Relaxed crystal structures

CuAl2SiTe6 (R-3m), relaxed in r2SCAN+rVV10:
{"group": "R-3m", "cell": {"a": 3.901, "c": 58.873}, "sites": [["Cu", "3a", 0, 0, 0], ["Al", "6c", 0, 0, 0.3922], ["Si", "3b", 0, 0, 0.5], ["Te", "6c", 0, 0, 0.0831], ["Te", "6c", 0, 0, 0.1934], ["Te", "6c", 0, 0, 0.3067]]}

CuAl2SiTe6 (P1), relaxed in r2SCAN+rVV10:
{"group": "P1", "cell": {"a": 8.102, "b": 12.52, "c": 6.049, "alpha": 90.6, "beta": 90.04, "gamma": 89.07}, "sites": [["Cu", "1a", 0.235, 0.165, 0.5], ["Al", "1a", 0.7571, 0.1719, 0.5151], ["Cu", "1a", 0.7219, 0.8399, 0.5128], ["Al", "1a", 0.2173, 0.8312, 0.5245], ["Si", "1a", -0.0064, 0.3394, 0.0051], ["Al", "1a", 0.4843, 0.3378, -0.0144], ["Al", "1a", -0.0253, 0.6564, 0.0093], ["Si", "1a", 0.4836, 0.6677, -0.0062], ["Te", "1a", 0.161, 0.0001, 0.2751], ["Te", "1a", 0.8053, 0.9977, 0.2752], ["Te", "1a", 0.2368, 0.3369, 0.2709], ["Te", "1a", 0.7414, 0.3495, 0.2706], ["Te", "1a", 0.2405, 0.6532, 0.2744], ["Te", "1a", 0.7166, 0.6672, 0.2756], ["Te", "1a", -0.0153, 0.4917, 0.7481], ["Te", "1a", 0.4843, 0.509, 0.7418], ["Te", "1a", 0.0047, 0.1668, 0.7906], ["Te", "1a", 0.4903, 0.1595, 0.7511], ["Te", "1a", 0.9646, 0.828, 0.7808], ["Te", "1a", 0.4777, 0.8469, 0.7854]]}

CuAl2SiTe6 (P3), relaxed in r2SCAN+rVV10:
{"group": "P3", "cell": {"a": 7.014, "c": 40.862}, "sites": [["Si", "1a", 0, 0, 0.0283], ["Si", "1a", 0, 0, 0.9723], ["Al", "1b", "1/3", "2/3", 0.0017], ["Al", "1c", "2/3", "1/3", 0.0009], ["Te", "3d", 0.3511, -0.002, 0.9582], ["Te", "3d", 0.6505, 0.001, 0.0438], ["Si", "1a", 0, 0, 0.1455], ["Si", "1a", 0, 0, 0.2014], ["Al", "1b", "1/3", "2/3", 0.1731], ["Al", "1c", "2/3", "1/3", 0.1731], ["Te", "3d", 0.3509, 0, 0.1306], ["Te", "3d", 0.6491, 0, 0.2161], ["Si", "1a", 0, 0, 0.3182], ["Si", "1a", 0, 0, 0.374], ["Al", "1b", "1/3", "2/3", 0.3453], ["Al", "1c", "2/3", "1/3", 0.3453], ["Te", "3d", 0.3504, 0, 0.3031], ["Te", "3d", 0.6486, 0.0001, 0.3885], ["Te", "3d", 0.3326, -0.0003, 0.4751], ["Al", "3d", 0.6665, 0.0004, 0.5055], ["Te", "3d", 0.6661, 0.0011, 0.5675], ["Cu", "1a", 0, 0, 0.5881], ["Cu", "1b", "1/3", "2/3", 0.5887], ["Cu", "1c", "2/3", "1/3", 0.5899], ["Cu", "3d", 0.6661, 0.0015, 0.6334], ["Te", "1a", 0, 0, 0.6539], ["Te", "1b", "1/3", "2/3", 0.6543], ["Te", "1c", "2/3", "1/3", 0.6553], ["Al", "1a", 0, 0, 0.7164], ["Al", "1b", "1/3", "2/3", 0.7167], ["Al", "1c", "2/3", "1/3", 0.7177], ["Te", "3d", 0.3308, -0.0019, 0.7473], ["Te", "3d", 0.6655, 0.076, 0.8264], ["Te", "1a", 0, 0, 0.8682], ["Te", "1b", "1/3", "2/3", 0.8677], ["Te", "1c", "2/3", "1/3", 0.8851]]}

CuAl2SiTe6 (I-4), relaxed in r2SCAN+rVV10:
{"group": "I-4", "cell": {"a": 5.899, "c": 68.104}, "sites": [["Al", "2a", 0, 0, 0], ["Al", "2b", 0, 0, 0.5], ["Al", "4f", 0, 0.5, 0.0462], ["Si", "4e", 0, 0, 0.0854], ["Cu", "4f", 0, 0.5, 0.1276], ["Al", "4f", 0, 0.5, 0.8723], ["Si", "4e", 0, 0, 0.6705], ["Al", "4f", 0, 0.5, 0.2121], ["Cu", "4f", 0, 0.5, 0.789], ["Te", "8g", 0.2672, 0.2358, 0.0237], ["Te", "8g", 0.7304, 0.2377, 0.0652], ["Te", "8g", 0.2525, 0.2628, 0.1052], ["Te", "8g", 0.7601, 0.2503, 0.15], ["Te", "8g", 0.2303, 0.2244, 0.1885], ["Te", "8g", 0.6654, 0.3187, 0.2334]]}

CuAl2SiTe6 (P2/m), relaxed in r2SCAN+rVV10:
{"group": "P2/m", "cell": {"a": 5.988, "b": 67.295, "c": 5.996, "beta": 90.08}, "sites": [["Cu", "2i", 0, 0.183, 0], ["Cu", "2i", 0, 0.3509, 0], ["Cu", "2l", 0.5, 0.2668, 0.5], ["Cu", "2l", 0.5, 0.4349, 0.5], ["Al", "2i", 0, 0.0954, 0], ["Al", "2i", 0, 0.2668, 0], ["Al", "2i", 0, 0.4349, 0], ["Al", "2j", 0.5, 0.1418, 0], ["Al", "2k", 0, 0.0487, 0.5], ["Al", "2l", 0.5, 0.0957, 0.5], ["Al", "2l", 0.5, 0.1828, 0.5], ["Al", "2l", 0.5, 0.3509, 0.5], ["Si", "2j", 0.5, 0.3089, 0], ["Si", "2j", 0.5, 0.4766, 0], ["Si", "2k", 0, 0.2247, 0.5], ["Si", "2k", 0, 0.393, 0.5], ["Te", "1a", 0, 0, 0], ["Te", "1g", 0.5, 0, 0.5], ["Te", "2n", 0.2708, 0.5, 0.7655], ["Te", "4o", 0.231, 0.1604, 0.7387], ["Te", "4o", 0.2359, 0.1192, 0.2612], ["Te", "4o", 0.2399, 0.3286, 0.7493], ["Te", "4o", 0.2462, 0.4574, 0.2631], ["Te", "4o", 0.2494, 0.2892, 0.2597], ["Te", "4o", 0.2504, 0.3733, 0.2405], ["Te", "4o", 0.2533, 0.2053, 0.2384], ["Te", "4o", 0.2596, 0.2445, 0.7503], ["Te", "4o", 0.2614, 0.4126, 0.752], ["Te", "4o", 0.2623, 0.0719, 0.7605], ["Te", "4o", 0.2718, 0.0317, 0.2278]]}

CuAl2SiTe6 (P2/m), no spin, relaxed in r2SCAN+rVV10:
{"group": "P2/m", "cell": {"a": 5.99, "b": 67.269, "c": 6.013, "beta": 90.12}, "sites": [["Te", "1a", 0, 0, 0], ["Te", "1g", 0.5, 0, 0.5], ["Te", "4o", 0.2624, 0.0317, 0.2428], ["Al", "2k", 0, 0.0525, 0.5], ["Cu", "2j", 0.5, 0.0544, 0], ["Te", "4o", 0.2599, 0.0759, 0.7432], ["Si", "2i", 0, 0.0951, 0], ["Te", "4o", 0.2509, 0.1149, 0.2585], ["Al", "2j", 0.5, 0.1373, 0], ["Cu", "2k", 0, 0.1371, 0.5], ["Te", "4o", 0.2395, 0.1595, 0.7499], ["Si", "2l", 0.5, 0.179, 0.5], ["Te", "4o", 0.2644, 0.1994, 0.2359], ["Al", "2k", 0, 0.2181, 0.5], ["Te", "4o", 0.2577, 0.2405, 0.7697], ["Al", "2i", 0, 0.2649, 0], ["Al", "2l", 0.5, 0.263, 0.5], ["Te", "4o", 0.2426, 0.2875, 0.2696], ["Al", "2j", 0.5, 0.3098, 0], ["Te", "4o", 0.2346, 0.3286, 0.7366], ["Si", "2i", 0, 0.349, 0], ["Te", "4o", 0.2616, 0.3683, 0.2534], ["Al", "2k", 0, 0.3908, 0.5], ["Cu", "2j", 0.5, 0.3903, 0], ["Te", "4o", 0.2508, 0.413, 0.7597], ["Al", "2l", 0.5, 0.4351, 0.5], ["Cu", "2i", 0, 0.4355, 0], ["Te", "4o", 0.2358, 0.4577, 0.256], ["Si", "2j", 0.5, 0.4766, 0], ["Te", "2n", 0.2648, 0.5, 0.7718]]}

CuAl2SiTe6 (C2), relaxed in r2SCAN+rVV10:
{"group": "C2", "cell": {"a": 5.961, "b": 137.29, "c": 5.941, "beta": 90}, "sites": [["Te", "2a", 0, 0, 0], ["Te", "4c", 0.2699, 0.0146, 0.2747], ["Al", "2b", 0, 0.0262, 0.5], ["Al", "2a", 0, 0.5259, 0], ["Te", "4c", 0.2364, 0.0378, 0.7681], ["Al", "2b", 0, 0.5487, 0.5], ["Te", "4c", 0.2391, 0.0581, 0.2304], ["Al", "2b", 0, 0.069, 0.5], ["Cu", "2a", 0, 0.5693, 0], ["Te", "4c", 0.2626, 0.0803, 0.7452], ["Si", "2a", 0, 0.0898, 0], ["Te", "4c", 0.2509, 0.0996, 0.261], ["Cu", "2b", 0, 0.1107, 0.5], ["Al", "2a", 0, 0.6106, 0], ["Te", "4c", 0.239, 0.1217, 0.7521], ["Si", "2b", 0, 0.6313, 0.5], ["Te", "4c", 0.2486, 0.1411, 0.2384], ["Al", "2b", 0, 0.1521, 0.5], ["Cu", "2a", 0, 0.6522, 0], ["Te", "4c", 0.2611, 0.1632, 0.7477], ["Si", "2a", 0, 0.1729, 0], ["Te", "4c", 0.2512, 0.1827, 0.2614], ["Cu", "2b", 0, 0.1937, 0.5], ["Al", "2a", 0, 0.6936, 0], ["Te", "4c", 0.2395, 0.2047, 0.7518], ["Si", "2b", 0, 0.7144, 0.5], ["Te", "4c", 0.246, 0.2241, 0.2367], ["Al", "2b", 0, 0.2351, 0.5], ["Cu", "2a", 0, 0.7351, 0], ["Te", "4c", 0.2699, 0.2463, 0.7373], ["Al", "2a", 0, 0.2554, 0], ["Te", "4c", 0.2668, 0.2665, 0.2641], ["Al", "2b", 0, 0.2781, 0.5], ["Al", "2a", 0, 0.7783, 0], ["Te", "4c", 0.2265, 0.2898, 0.7716], ["Te", "2b", 0, 0.8039, 0.5], ["Te", "4c", 0.226, 0.3184, 0.7696], ["Al", "2b", 0, 0.3301, 0.5], ["Al", "2a", 0, 0.8296, 0], ["Te", "4c", 0.2704, 0.3416, 0.2629], ["Al", "2a", 0, 0.3524, 0], ["Te", "4c", 0.2662, 0.3619, 0.7377], ["Si", "2b", 0, 0.3718, 0.5], ["Te", "4c", 0.2515, 0.3816, 0.2379], ["Cu", "2a", 0, 0.3926, 0], ["Al", "2b", 0, 0.8925, 0.5], ["Te", "4c", 0.2387, 0.4036, 0.7478], ["Si", "2a", 0, 0.9133, 0], ["Te", "4c", 0.2499, 0.4231, 0.2624], ["Al", "2a", 0, 0.4339, 0], ["Cu", "2b", 0, 0.9343, 0.5], ["Te", "4c", 0.2582, 0.4452, 0.7547], ["Si", "2b", 0, 0.4549, 0.5], ["Te", "4c", 0.2639, 0.4644, 0.2413], ["Cu", "2a", 0, 0.475, 0], ["Si", "2b", 0, 0.9758, 0.5], ["Te", "4c", 0.2329, 0.4858, 0.7308]]}

CuAl2SiTe6 (P21), relaxed in r2SCAN+rVV10:
{"group": "P2_1", "cell": {"a": 8.339, "b": 5.74, "c": 26.576, "beta": 95.37}, "sites": [["Cu", "2a", -0.0471, 0, 0.2054], ["Cu", "2a", 0.182, 0.4929, 0.1143], ["Al", "2a", 0.1075, 0.4778, 0.9613], ["Al", "2a", 0.1023, 0.0664, 0.3589], ["Al", "2a", 0.2547, 0.4951, 0.2739], ["Al", "2a", 0.5296, 0.4947, 0.8026], ["Si", "2a", 0.0239, 0.6112, 0.4516], ["Si", "2a", 0.3156, 0.0022, 0.8793], ["Te", "2a", 0.0647, 0.739, 0.8765], ["Te", "2a", -0.0194, 0.2884, 0.2807], ["Te", "2a", 0.14, 0.3269, 0.6154], ["Te", "2a", 0.1674, 0.7627, 0.0382], ["Te", "2a", 0.19, 0.8645, 0.5141], ["Te", "2a", 0.283, 0.2095, 0.7928], ["Te", "2a", 0.2044, 0.752, 0.1935], ["Te", "2a", 0.2586, 0.3828, 0.4208], ["Te", "2a", 0.3699, 0.2332, 0.9576], ["Te", "2a", 0.3605, 0.7952, 0.3493], ["Te", "2a", 0.5008, 0.6956, 0.7116], ["Te", "2a", 0.4366, 0.2411, 0.1146]]}
